Relaxed structures from a DFT study of interstitial Re in Si (Fd-3m)

They can include metastable forms and reference structures, such as a clean host or a free molecule. Learned potentials proposed many of the starting structures, and made any amorphous part.

A periodic cell (ReSi256, charge +1), relaxed in HSE06:
257
Lattice="-10.8781 10.8781 10.8781 10.8781 -10.8781 10.8781 10.8781 10.8781 -10.8781" pbc="T T T"
Si 9.506 6.809 -6.787
Si 6.808 9.506 -6.787
Si 8.145 8.146 -5.426
Si 9.516 4.079 -4.08
Si 6.788 6.789 -4.069
Si 12.226 6.787 -4.068
Si 4.078 9.517 -4.08
Si 9.506 9.506 -4.089
Si 6.786 12.227 -4.068
Si 10.877 2.72 -2.72
Si 8.159 5.436 -2.717
Si 13.599 5.434 -2.714
Si 5.436 8.16 -2.717
Si 10.875 8.163 -2.72
Si 2.719 10.878 -2.72
Si 8.162 10.876 -2.72
Si 5.433 13.6 -2.714
Si 9.517 1.36 -1.36
Si 14.957 1.362 -1.359
Si 6.799 4.077 -1.358
Si 12.235 4.077 -1.358
Si 4.076 6.8 -1.358
Si 9.516 6.8 -1.359
Si 1.359 9.518 -1.36
Si 6.799 9.517 -1.36
Si 4.076 12.236 -1.358
Si 1.361 14.957 -1.359
Si 5.438 -0.002 0.004
Si 10.878 0 -0.001
Si 16.317 0.003 0.004
Si 8.158 2.718 0.002
Si 13.596 2.719 0.001
Si 2.756 2.757 -0.037
Si -0.003 5.439 0.004
Si 5.444 5.444 -0.002
Si 10.877 5.44 0
Si 2.717 8.158 0.002
Si 8.159 8.16 0.001
Si -0.001 10.878 -0.001
Si 5.439 10.878 0
Si 2.718 13.597 0.001
Si 0.002 16.317 0.004
Si 1.407 1.408 1.312
Si 17.686 1.372 1.348
Si 1.371 17.687 1.347
Si 9.519 -1.359 1.36
Si 14.957 -1.357 1.362
Si 6.798 1.358 1.362
Si 12.236 1.36 1.36
Si 4.09 4.091 1.371
Si 9.517 4.08 1.36
Si 14.957 4.078 1.358
Si 1.357 6.799 1.362
Si 6.8 6.801 1.362
Si 12.237 6.799 1.359
Si -1.36 9.519 1.36
Si 4.079 9.518 1.36
Si 9.518 9.519 1.361
Si 1.359 12.237 1.36
Si 6.798 12.238 1.359
Si -1.358 14.958 1.362
Si 4.078 14.957 1.358
Si 5.438 -2.716 2.717
Si 10.878 -2.72 2.719
Si 16.317 -2.716 2.722
Re -0.001 0 2.719
Si 2.733 0 2.719
Si 8.16 0 2.719
Si 13.595 0 2.719
Si 19.022 0 2.719
Si -0.001 2.734 2.72
Si 5.438 2.716 2.722
Si 10.878 2.72 2.719
Si 16.317 2.716 2.717
Si -2.716 5.439 2.717
Si 2.715 5.439 2.722
Si 8.158 5.438 2.72
Si 13.597 5.439 2.719
Si -0.001 8.161 2.72
Si 5.438 8.158 2.72
Si 10.878 8.158 2.719
Si -2.721 10.878 2.719
Si 2.72 10.878 2.719
Si 8.157 10.878 2.719
Si -0.001 13.596 2.72
Si 5.438 13.598 2.719
Si -2.716 16.317 2.722
Si 2.715 16.318 2.717
Si 0 19.023 2.719
Si 9.517 -4.079 4.079
Si 14.957 -4.078 4.081
Si 1.407 -1.408 4.127
Si 6.798 -1.357 4.077
Si 12.236 -1.359 4.079
Si -1.409 1.408 4.128
Si 4.069 1.372 4.091
Si 9.519 1.36 4.079
Si 14.957 1.358 4.077
Si 1.371 4.07 4.091
Si 6.799 4.078 4.081
Si 12.238 4.08 4.079
Si -1.358 6.799 4.077
Si 4.078 6.799 4.081
Si 9.518 6.799 4.08
Si -4.08 9.518 4.079
Si 1.359 9.519 4.079
Si 6.798 9.519 4.08
Si -1.36 12.237 4.079
Si 4.079 12.239 4.079
Si -4.079 14.957 4.081
Si 1.357 14.958 4.077
Si 10.877 -5.44 5.439
Si 8.158 -2.718 5.437
Si 13.596 -2.718 5.438
Si 5.438 0.003 5.435
Si 10.878 0 5.44
Si 16.317 -0.002 5.435
Si 8.159 2.719 5.438
Si 13.598 2.718 5.437
Si 0.002 5.439 5.435
Si 5.441 5.442 5.438
Si 10.878 5.44 5.439
Si -2.718 8.158 5.437
Si 2.718 8.16 5.438
Si 8.16 8.16 5.44
Si -5.44 10.878 5.439
Si -0.001 10.878 5.44
Si 5.439 10.879 5.439
Si -2.719 13.597 5.438
Si 2.717 13.598 5.437
Si -0.003 16.318 5.435
Si 2.756 -2.756 5.476
Si -0.001 0 5.453
Si 2.732 2.732 5.452
Si -2.757 2.757 5.476
Si 9.516 -6.8 6.798
Si 6.799 -4.077 6.796
Si 12.235 -4.077 6.797
Si 9.517 -1.359 6.799
Si 4.091 -1.349 6.811
Si 1.371 1.372 6.789
Si 6.799 1.362 6.798
Si 12.238 1.36 6.799
Si -1.35 4.091 6.81
Si 4.089 4.09 6.809
Si 9.52 4.077 6.797
Si 14.956 4.077 6.796
Si -4.077 6.8 6.796
Si 1.361 6.799 6.798
Si 6.801 6.801 6.798
Si 12.239 6.8 6.799
Si -6.8 9.517 6.798
Si -1.36 9.518 6.799
Si 4.077 9.521 6.797
Si 9.52 9.521 6.799
Si -4.078 12.236 6.797
Si 1.359 12.239 6.799
Si 6.799 12.24 6.799
Si 4.076 14.957 6.796
Si 8.159 -5.436 8.156
Si 13.599 -5.434 8.153
Si 5.444 -2.722 8.164
Si 10.877 -2.72 8.159
Si 2.715 0.003 8.158
Si 8.158 0.001 8.158
Si 0.002 2.716 8.158
Si 5.441 2.719 8.161
Si 10.878 2.72 8.159
Si -2.722 5.444 8.164
Si 2.718 5.442 8.161
Si 8.156 5.434 8.153
Si 13.596 5.436 8.156
Si -5.437 8.16 8.156
Si 0 8.158 8.158
Si 5.433 8.157 8.153
Si 10.88 8.163 8.159
Si -2.72 10.878 8.159
Si 2.719 10.879 8.159
Si 8.162 10.881 8.159
Si -5.434 13.6 8.153
Si 5.436 13.597 8.156
Si 9.506 -9.506 9.528
Si 6.788 -6.789 9.508
Si 12.226 -6.787 9.507
Si 4.076 -4.077 9.519
Si 9.516 -4.079 9.519
Si 1.357 -1.357 9.518
Si 6.8 -1.358 9.521
Si -1.358 1.358 9.518
Si 4.078 1.362 9.519
Si 9.518 1.361 9.518
Si -4.078 4.077 9.519
Si 1.361 4.078 9.519
Si 6.801 4.078 9.521
Si -6.789 6.789 9.508
Si -1.358 6.801 9.521
Si 4.078 6.801 9.521
Si 9.529 6.787 9.507
Si -9.507 9.506 9.528
Si -4.08 9.517 9.519
Si 1.36 9.519 9.518
Si 6.787 9.529 9.507
Si -6.788 12.227 9.507
Si 8.121 8.121 10.841
Si 8.145 -8.146 10.865
Si 5.436 -5.436 10.879
Si 2.717 -2.718 10.878
Si 8.159 -2.718 10.879
Si -0.001 0 10.88
Si 5.438 0.001 10.878
Si -2.718 2.718 10.878
Si 2.718 2.719 10.879
Si 8.16 2.72 10.88
Si -5.437 5.436 10.879
Si 0 5.438 10.878
Si 5.433 5.434 10.876
Si -8.146 8.146 10.865
Si -2.719 8.16 10.879
Si 2.719 8.16 10.88
Si 9.506 -6.809 12.226
Si 6.799 -4.079 12.236
Si 4.079 -1.359 12.237
Si 1.359 1.36 12.239
Si 6.798 1.36 12.238
Si -1.36 4.08 12.237
Si 4.076 4.077 12.24
Si -4.08 6.8 12.236
Si 1.36 6.799 12.238
Si 6.786 6.787 12.249
Si -6.809 9.506 12.226
Si 9.469 9.47 12.19
Si 5.439 -2.72 13.597
Si 2.72 0 13.598
Si -0.001 2.72 13.598
Si 5.439 2.72 13.598
Si -2.72 5.44 13.597
Si 2.719 5.44 13.598
Si 6.787 -6.787 14.947
Si -6.788 6.787 14.947
Si 4.076 -4.077 14.955
Si 1.359 -1.359 14.956
Si -1.36 1.36 14.956
Si 4.079 1.36 14.958
Si -4.078 4.077 14.955
Si 1.359 4.08 14.958
Si 5.433 -5.434 16.319
Si 2.718 -2.718 16.316
Si -0.001 0 16.315
Si -2.719 2.719 16.316
Si 2.717 2.718 16.318
Si -5.434 5.434 16.319
Si 5.436 5.436 16.316
Si 1.357 1.358 17.677
Si 4.076 4.077 17.676
Si 2.715 -0.002 19.037
Si -0.003 2.716 19.037
Si -0.001 0 21.742

A periodic cell (ReSi256, net moment 1 μB), relaxed in HSE06:
257
Lattice="-10.8781 10.8781 10.8781 10.8781 -10.8781 10.8781 10.8781 10.8781 -10.8781" pbc="T T T"
Si 9.537 9.527 -9.522
Si 10.876 8.158 -8.158
Si 8.161 10.875 -8.161
Si 6.802 9.516 -6.8
Si 12.183 9.569 -6.745
Si 5.439 5.44 -5.44
Si 8.166 8.154 -5.445
Si 5.441 10.875 -5.441
Si 10.843 10.91 -5.404
Si 8.152 13.601 -5.436
Si 14.95 4.068 -4.07
Si 6.802 6.799 -4.083
Si 12.233 6.789 -4.098
Si 4.08 9.518 -4.079
Si 9.506 9.512 -4.068
Si 6.796 12.236 -4.078
Si 4.078 14.958 -4.078
Si 5.441 2.723 -2.726
Si 10.879 2.717 -2.719
Si 16.319 2.716 -2.713
Si 2.718 5.438 -2.719
Si 8.158 5.439 -2.719
Si 13.594 5.442 -2.723
Si 5.44 8.158 -2.721
Si 10.884 8.154 -2.727
Si 2.72 10.878 -2.719
Si 8.15 10.878 -2.712
Si 5.437 13.595 -2.72
Si 2.722 16.32 -2.716
Si 4.072 1.371 -1.37
Si 9.52 1.358 -1.36
Si 14.956 1.357 -1.357
Si 1.36 4.078 -1.357
Si 6.798 4.08 -1.359
Si 12.238 4.08 -1.361
Si 4.079 6.798 -1.36
Si 9.521 6.799 -1.363
Si 1.359 9.519 -1.36
Si 6.794 9.517 -1.355
Si 4.077 12.239 -1.357
Si 9.517 12.236 -1.357
Si 6.802 14.951 -1.363
Si 4.083 17.668 -1.34
Si 10.875 -0.003 0.002
Si 16.317 -0.001 0.002
Si 2.717 2.716 0.006
Si 8.164 2.723 -0.002
Si 13.596 2.719 0
Si 0.002 5.439 0.003
Si 5.438 5.438 0.001
Si 10.879 5.44 0
Si 2.719 8.158 0
Si 8.16 8.157 -0.001
Si 0 10.879 0.001
Si 5.436 10.878 0.003
Si 2.721 13.601 0.006
Si 8.159 13.595 0.002
Si 5.442 16.303 -0.003
Si 2.718 19.035 -0.002
Si 1.305 17.626 1.307
Si 9.514 -1.362 1.362
Si 14.957 -1.361 1.361
Si 1.362 1.346 1.363
Si 6.807 1.37 1.367
Si 12.236 1.359 1.361
Si 17.678 1.359 1.36
Si -1.358 4.078 1.361
Si 4.078 4.077 1.361
Si 9.521 4.081 1.36
Si 14.956 4.08 1.359
Si 1.36 6.798 1.361
Si 6.799 6.798 1.36
Si 12.238 6.799 1.36
Si -1.361 9.519 1.359
Si 4.078 9.518 1.361
Si 9.518 9.518 1.359
Si 1.36 12.239 1.361
Si 6.795 12.239 1.361
Si 4.076 14.971 1.362
Re 2.719 -2.719 2.72
Si 5.441 -2.719 2.719
Si 10.876 -2.72 2.72
Si 16.318 -2.72 2.72
Si 2.72 -0.009 2.72
Si 8.155 -0.004 2.722
Si 13.597 -0.001 2.72
Si 0.005 2.716 2.718
Si 5.433 2.716 2.722
Si 10.877 2.72 2.721
Si 16.317 2.72 2.719
Si -2.72 5.438 2.719
Si 2.719 5.438 2.72
Si 8.158 5.438 2.721
Si 13.597 5.439 2.72
Si -0.001 8.158 2.72
Si 5.439 8.158 2.72
Si 10.877 8.158 2.72
Si -2.72 10.878 2.721
Si 2.719 10.878 2.72
Si 8.158 10.878 2.719
Si 0.005 13.601 2.722
Si 5.433 13.601 2.718
Si -2.717 16.32 2.723
Si 2.719 16.326 2.719
Si 4.132 -4.13 4.133
Si 9.514 -4.077 4.078
Si 14.957 -4.079 4.079
Si 6.779 -1.351 4.084
Si 12.237 -1.361 4.079
Si 4.076 1.346 4.078
Si -1.37 1.371 4.073
Si 9.516 1.359 4.079
Si 14.958 1.359 4.079
Si 1.36 4.077 4.079
Si 6.795 4.078 4.078
Si 12.238 4.08 4.081
Si -1.361 6.798 4.08
Si 4.077 6.799 4.078
Si 9.518 6.798 4.081
Si -4.08 9.518 4.08
Si 1.36 9.518 4.078
Si 6.799 9.519 4.08
Si -1.358 12.239 4.078
Si 4.078 12.239 4.079
Si -4.079 14.958 4.079
Si 1.362 14.971 4.077
Si -1.341 17.667 4.083
Si 10.875 -5.437 5.438
Si 2.719 -2.72 5.441
Si 8.151 -2.715 5.433
Si 13.597 -2.72 5.44
Si 5.442 0.014 5.443
Si 10.877 -0.001 5.438
Si 2.721 2.716 5.434
Si 8.159 2.721 5.438
Si 13.598 2.719 5.44
Si -5.441 5.44 5.44
Si 0 5.438 5.439
Si 5.436 5.439 5.437
Si 10.88 5.441 5.442
Si -2.722 8.157 5.441
Si 2.719 8.158 5.44
Si 8.16 8.159 5.441
Si -5.441 10.875 5.442
Si 0.002 10.878 5.437
Si 5.438 10.879 5.439
Si -2.721 13.595 5.438
Si 2.717 13.601 5.434
Si -0.004 16.303 5.442
Si 5.473 -5.47 5.474
Si 9.52 -6.797 6.8
Si 14.956 -6.796 6.796
Si 6.81 -4.074 6.811
Si 12.237 -4.08 6.799
Si 4.083 -1.351 6.78
Si 9.515 -1.36 6.796
Si 1.366 1.37 6.809
Si 6.802 1.366 6.803
Si 12.238 1.357 6.796
Si -1.36 4.08 6.799
Si 4.078 4.078 6.796
Si 9.517 4.081 6.797
Si -4.083 6.798 6.802
Si 1.359 6.798 6.8
Si 6.794 6.8 6.795
Si 12.239 6.801 6.803
Si -6.801 9.516 6.803
Si -1.356 9.517 6.794
Si 4.079 9.519 6.8
Si 9.522 9.518 6.803
Si -4.079 12.236 6.797
Si 1.36 12.239 6.796
Si 6.798 12.237 6.799
Si -1.364 14.951 6.803
Si 10.879 -8.157 8.158
Si 8.166 -5.439 8.167
Si 5.432 -2.715 8.151
Si 10.876 -2.719 8.157
Si 2.722 -0.003 8.156
Si 8.158 -0.001 8.159
Si -0.003 2.723 8.165
Si 5.437 2.721 8.159
Si 10.875 2.716 8.153
Si -2.72 5.439 8.159
Si 2.72 5.438 8.159
Si 8.15 5.439 8.151
Si -5.446 8.154 8.166
Si -0.002 8.158 8.161
Si 5.44 8.159 8.161
Si 10.884 8.163 8.167
Si -8.162 10.875 8.162
Si -2.712 10.878 8.151
Si 2.718 10.879 8.158
Si 8.158 10.877 8.159
Si 9.514 -9.513 9.515
Si 6.799 -6.797 9.521
Si 4.077 -4.077 9.515
Si 9.522 -4.078 9.523
Si 1.361 -1.362 9.514
Si 6.795 -1.36 9.516
Si 4.078 1.359 9.517
Si 9.518 1.359 9.519
Si 1.36 4.082 9.522
Si 6.796 4.081 9.518
Si 12.244 4.069 9.509
Si -1.364 6.799 9.522
Si 4.08 6.799 9.519
Si 9.506 6.804 9.507
Si -9.522 9.528 9.538
Si -4.068 9.512 9.507
Si 1.358 9.518 9.519
Si 6.801 9.518 9.522
Si 10.843 5.407 10.845
Si -5.406 10.909 10.843
Si 10.875 -10.864 10.876
Si 8.158 -8.157 10.88
Si 5.437 -5.437 10.876
Si 2.719 -2.72 10.877
Si 8.156 -2.719 10.877
Si 0.001 -0.003 10.876
Si 5.437 -0.001 10.878
Si 2.72 2.719 10.878
Si 8.152 2.715 10.876
Si -0.001 5.44 10.88
Si 5.441 5.441 10.88
Si -2.728 8.154 10.885
Si 2.719 8.158 10.878
Si 8.166 8.163 10.885
Si 6.798 -4.08 12.237
Si 4.078 -1.361 12.238
Si 1.36 1.359 12.237
Si 6.795 1.357 12.239
Si -1.361 4.08 12.238
Si 4.08 4.08 12.239
Si 9.508 4.068 12.245
Si -4.099 6.789 12.235
Si 1.359 6.799 12.239
Si 6.802 6.801 12.24
Si -6.746 9.568 12.184
Si 5.439 -2.72 13.598
Si 2.719 -0.001 13.598
Si -0.001 2.719 13.597
Si 5.439 2.719 13.599
Si -2.723 5.442 13.595
Si 2.719 5.439 13.598
Si 6.795 -6.796 14.957
Si 4.078 -4.079 14.958
Si 1.36 -1.361 14.958
Si -1.358 1.357 14.957
Si 4.078 1.359 14.959
Si -4.07 4.068 14.951
Si 1.358 4.08 14.957
Si 2.719 -2.72 16.319
Si 0.001 -0.001 16.318
Si -2.714 2.716 16.32
Si 2.718 2.72 16.318
Si 1.359 1.359 17.678

A periodic cell (ReSi256, charge -1, net moment 2 μB), relaxed in HSE06:
257
Lattice="-10.8781 10.8781 10.8781 10.8781 -10.8781 10.8781 10.8781 10.8781 -10.8781" pbc="T T T"
Si 9.543 9.514 -9.513
Si 10.896 8.159 -8.158
Si 8.168 10.872 -8.161
Si 9.543 6.803 -6.803
Si 6.804 9.518 -6.799
Si 5.44 5.442 -5.441
Si 10.876 5.438 -5.437
Si 8.168 8.156 -5.445
Si 5.442 10.876 -5.44
Si 9.518 4.08 -4.08
Si 14.955 4.069 -4.069
Si 6.802 6.802 -4.083
Si 12.242 6.803 -4.104
Si 4.08 9.519 -4.079
Si 9.508 9.516 -4.069
Si 6.795 12.239 -4.077
Si 4.076 14.962 -4.074
Si 5.44 2.726 -2.726
Si 10.879 2.721 -2.72
Si 16.318 2.713 -2.712
Si 2.718 5.438 -2.718
Si 8.159 5.441 -2.72
Si 13.594 5.445 -2.729
Si 5.44 8.157 -2.72
Si 10.884 8.156 -2.729
Si 2.72 10.88 -2.718
Si 8.151 10.879 -2.712
Si 5.436 13.599 -2.718
Si 2.722 16.324 -2.709
Si 4.077 1.37 -1.369
Si 9.52 1.361 -1.361
Si 14.958 1.355 -1.355
Si 1.362 4.075 -1.355
Si 6.8 4.082 -1.361
Si 12.24 4.083 -1.364
Si 4.079 6.798 -1.359
Si 9.522 6.802 -1.364
Si 1.359 9.519 -1.359
Si 6.793 9.519 -1.354
Si 4.075 12.242 -1.355
Si 5.469 0.03 -0.03
Si 10.874 -0.002 0.002
Si 16.319 -0.003 0.003
Si 2.716 2.71 0.007
Si 8.165 2.726 -0.001
Si 13.596 2.72 -0.001
Si 0.002 5.437 0.003
Si 5.437 5.436 0.002
Si 10.88 5.442 -0.002
Si 2.719 8.159 0.001
Si 8.159 8.157 -0.001
Si 0.001 10.881 0.002
Si 5.436 10.88 0.003
Si 2.722 13.607 0.007
Si 4.137 -1.301 1.302
Si 1.301 17.619 1.302
Si 9.511 -1.361 1.361
Si 14.958 -1.361 1.362
Si 1.364 1.334 1.365
Si 6.808 1.37 1.362
Si 12.236 1.36 1.36
Si 17.68 1.356 1.363
Si -1.356 4.075 1.363
Si 4.078 4.073 1.361
Si 9.522 4.084 1.359
Si 14.957 4.079 1.359
Si 1.361 6.797 1.362
Si 6.798 6.798 1.36
Si 12.239 6.8 1.359
Si -1.361 9.519 1.36
Si 4.077 9.52 1.362
Si 9.518 9.519 1.359
Si 1.36 12.244 1.361
Si 6.794 12.242 1.363
Si 4.074 14.983 1.365
Re 2.719 -2.72 2.72
Si 5.42 -2.719 2.72
Si 10.874 -2.72 2.72
Si 16.32 -2.72 2.72
Si 2.719 -0.019 2.72
Si 8.148 -0.006 2.723
Si 13.597 0 2.72
Si 0.006 2.71 2.717
Si 5.432 2.71 2.723
Si 10.876 2.719 2.721
Si 16.318 2.719 2.719
Si -2.72 5.437 2.719
Si 2.719 5.435 2.72
Si 8.157 5.437 2.721
Si 13.597 5.439 2.72
Si -0.001 8.159 2.72
Si 5.438 8.159 2.72
Si 10.877 8.159 2.72
Si -2.72 10.88 2.721
Si 2.719 10.882 2.72
Si 8.157 10.88 2.719
Si 0.005 13.607 2.723
Si 5.432 13.607 2.717
Si -2.711 16.323 2.723
Si 2.719 16.336 2.72
Si 4.137 -4.138 4.138
Si 9.511 -4.079 4.079
Si 14.958 -4.078 4.078
Si 6.773 -1.365 4.075
Si 12.236 -1.361 4.078
Si 1.301 -1.302 4.138
Si 4.074 1.334 4.075
Si -1.371 1.37 4.078
Si 9.513 1.356 4.077
Si 14.958 1.36 4.08
Si 1.36 4.073 4.079
Si 6.794 4.075 4.077
Si 12.237 4.079 4.081
Si -1.361 6.798 4.08
Si 4.077 6.797 4.078
Si 9.518 6.798 4.081
Si -4.08 9.519 4.081
Si 1.361 9.52 4.078
Si 6.798 9.519 4.08
Si -1.356 12.242 4.077
Si 4.078 12.244 4.079
Si -4.076 14.962 4.077
Si 1.364 14.983 4.075
Si 10.874 -5.438 5.438
Si 2.719 -2.72 5.421
Si 8.148 -2.717 5.433
Si 13.597 -2.72 5.439
Si 5.44 0.001 5.441
Si 10.875 -0.003 5.437
Si -2.727 2.726 5.441
Si 2.722 2.71 5.433
Si 8.157 2.718 5.438
Si 13.598 2.72 5.441
Si -5.443 5.442 5.442
Si 0.001 5.436 5.438
Si 5.436 5.437 5.437
Si 10.879 5.441 5.443
Si -2.721 8.157 5.441
Si 2.719 8.159 5.439
Si 8.159 8.16 5.441
Si -5.441 10.877 5.443
Si 0.002 10.88 5.437
Si 5.437 10.882 5.438
Si -2.719 13.599 5.438
Si 2.716 13.607 5.433
Si 5.469 -5.469 5.47
Si -0.031 0.031 5.47
Si 9.52 -6.801 6.801
Si 14.958 -6.794 6.795
Si 6.808 -4.077 6.81
Si 12.236 -4.08 6.799
Si 4.074 -1.365 6.774
Si 9.513 -1.363 6.795
Si 1.361 1.37 6.81
Si 6.797 1.359 6.799
Si 12.236 1.355 6.795
Si -1.362 4.082 6.801
Si 4.076 4.075 6.795
Si 9.516 4.078 6.797
Si -4.084 6.802 6.804
Si 1.358 6.798 6.799
Si 6.793 6.798 6.795
Si 12.238 6.799 6.806
Si -6.8 9.518 6.806
Si -1.356 9.519 6.795
Si 4.079 9.519 6.799
Si 9.522 9.515 6.804
Si -4.078 12.239 6.797
Si 1.362 12.242 6.795
Si 6.8 12.235 6.801
Si 5.432 -2.717 8.149
Si 2.722 -0.006 8.149
Si 10.879 -8.16 8.16
Si 8.165 -5.44 8.166
Si 10.876 -2.718 8.158
Si 8.157 -0.002 8.158
Si -0.002 2.726 8.166
Si 5.436 2.718 8.158
Si 10.876 2.713 8.152
Si -2.721 5.441 8.16
Si 2.72 5.437 8.158
Si 8.151 5.438 8.152
Si -5.446 8.156 8.169
Si -0.002 8.157 8.16
Si 5.44 8.16 8.16
Si 10.884 8.162 8.169
Si -8.162 10.872 8.169
Si -2.713 10.879 8.152
Si 2.718 10.88 8.158
Si 8.159 10.876 8.16
Si 9.518 -9.519 9.52
Si 6.8 -6.801 9.522
Si 4.078 -4.079 9.513
Si 9.522 -4.08 9.524
Si 1.36 -1.361 9.513
Si 6.794 -1.363 9.515
Si -1.362 1.361 9.522
Si 4.076 1.355 9.515
Si 9.516 1.357 9.517
Si -4.081 4.08 9.52
Si 1.358 4.084 9.524
Si 6.795 4.078 9.517
Si 12.239 4.069 9.509
Si -6.804 6.804 9.544
Si -1.365 6.802 9.523
Si 4.08 6.798 9.519
Si 9.508 6.801 9.509
Si -9.514 9.514 9.544
Si -4.07 9.516 9.509
Si 1.358 9.519 9.519
Si 6.802 9.515 9.523
Si 10.847 5.408 10.848
Si 10.876 -10.877 10.878
Si 8.159 -8.16 10.881
Si 5.437 -5.438 10.875
Si 2.719 -2.72 10.875
Si 8.157 -2.718 10.877
Si 0.001 -0.002 10.875
Si 5.436 -0.003 10.877
Si -2.721 2.721 10.881
Si 2.72 2.719 10.877
Si 8.151 2.713 10.877
Si -5.439 5.438 10.877
Si -0.003 5.442 10.881
Si 5.442 5.441 10.88
Si -8.159 8.158 10.897
Si -2.73 8.155 10.885
Si 2.719 8.159 10.879
Si 8.167 8.161 10.885
Si 6.798 -4.08 12.237
Si 4.077 -1.361 12.237
Si 1.358 1.36 12.237
Si 6.793 1.355 12.238
Si -1.365 4.083 12.241
Si 4.08 4.079 12.238
Si 9.507 4.069 12.24
Si -4.105 6.803 12.243
Si 1.357 6.8 12.24
Si 6.804 6.799 12.239
Si 5.438 -2.72 13.598
Si 2.719 0 13.598
Si -0.002 2.72 13.597
Si 5.44 2.72 13.599
Si -2.73 5.445 13.595
Si 2.719 5.439 13.598
Si 6.793 -6.794 14.959
Si 4.077 -4.078 14.96
Si 1.361 -1.361 14.96
Si -1.356 1.355 14.959
Si 4.079 1.36 14.959
Si -4.07 4.069 14.956
Si 1.358 4.079 14.958
Si 2.719 -2.72 16.322
Si 0.002 -0.003 16.32
Si -2.714 2.713 16.319
Si 2.718 2.719 16.319
Si 1.362 1.356 17.682
